Relaxed structures: In0.75Ga0.25As/In0.25Ga0.75As on In0.5Al0.5As(001)

Each layer is strained to the substrate's lattice, and an alloy is one quasirandom cell.

A superlattice of the two layers (As48Ga22In26), relaxed in r2SCAN:
96
Lattice="8.3099 0 0 0 8.3099 0 0 0 35.2023" pbc="T T T"
In 4.185 0.001 0.772
In 8.273 0.001 0.813
Ga 4.2 4.157 0.821
In 8.283 4.157 0.827
As 2.196 4.166 2.245
As 6.127 4.158 2.313
As 2.096 8.297 2.319
As 6.207 8.308 2.384
In 2.147 2.095 3.847
In 6.168 2.095 3.9
In 2.15 6.213 3.897
In 6.172 6.215 3.911
As 0.014 2.087 5.331
As 8.309 6.224 5.376
As 4.144 2.077 5.546
As 4.17 6.232 5.59
Ga 4.165 0.021 6.931
In 8.288 0.022 6.91
Ga 4.166 4.133 6.926
In 8.289 4.134 6.911
As 2.176 0 8.338
As 2.17 4.152 8.319
As 6.122 0.095 8.42
As 6.132 4.06 8.402
In 2.125 2.088 9.889
Ga 6.166 2.09 9.878
In 2.139 6.219 9.886
In 6.176 6.222 9.886
As 8.204 2.073 11.264
As 4.246 2.155 11.424
As 0.005 6.239 11.363
As 4.156 6.15 11.524
In 8.296 0.028 12.898
Ga 4.172 4.129 12.892
In 8.301 4.129 12.881
In 4.167 0.023 12.955
As 2.188 4.125 14.335
As 6.129 4.148 14.344
As 2.061 0.019 14.486
As 6.249 0.002 14.497
In 2.123 2.123 16.018
In 6.198 2.126 15.98
In 2.123 6.179 15.973
In 6.199 6.18 15.972
As 8.295 2.204 17.505
As 8.303 6.102 17.491
As 4.184 2.08 17.63
As 4.176 6.227 17.615
In 8.274 8.306 18.905
Ga 4.19 4.155 18.977
Ga 8.273 4.154 18.964
Ga 4.2 8.307 18.973
As 2.073 4.155 20.245
As 2.163 8.309 20.3
As 6.233 4.15 20.41
As 6.16 0.005 20.465
In 2.089 2.092 21.824
Ga 6.219 2.088 21.832
In 2.089 6.217 21.823
Ga 6.221 6.222 21.799
As 8.198 6.234 23.249
As 4.248 2.085 23.302
As 8.217 2.076 23.281
As 4.268 6.223 23.268
Ga 4.208 4.171 24.623
Ga 8.253 4.171 24.62
Ga 4.209 8.291 24.628
Ga 8.255 8.293 24.623
As 2.086 4.244 25.895
As 2.076 8.221 25.914
As 6.22 4.155 26.035
As 6.234 0.001 26.053
In 2.095 2.088 27.382
Ga 6.221 2.089 27.396
Ga 2.093 6.222 27.359
Ga 6.223 6.223 27.388
As 8.303 6.16 28.706
As 8.207 2.155 28.797
As 4.17 6.24 28.771
As 4.264 2.072 28.86
Ga 4.202 4.176 30.163
Ga 8.254 4.18 30.158
Ga 4.212 8.292 30.195
In 8.255 8.288 30.237
As 2.072 4.158 31.409
As 2.196 0.001 31.555
As 6.227 4.181 31.616
As 6.112 8.295 31.758
In 2.108 2.129 33.035
Ga 6.192 2.127 33.049
In 2.111 6.184 33.038
Ga 6.193 6.192 33.076
As 8.212 2.085 34.441
As 8.219 6.228 34.447
As 4.245 2.2 34.546
As 4.242 6.113 34.553
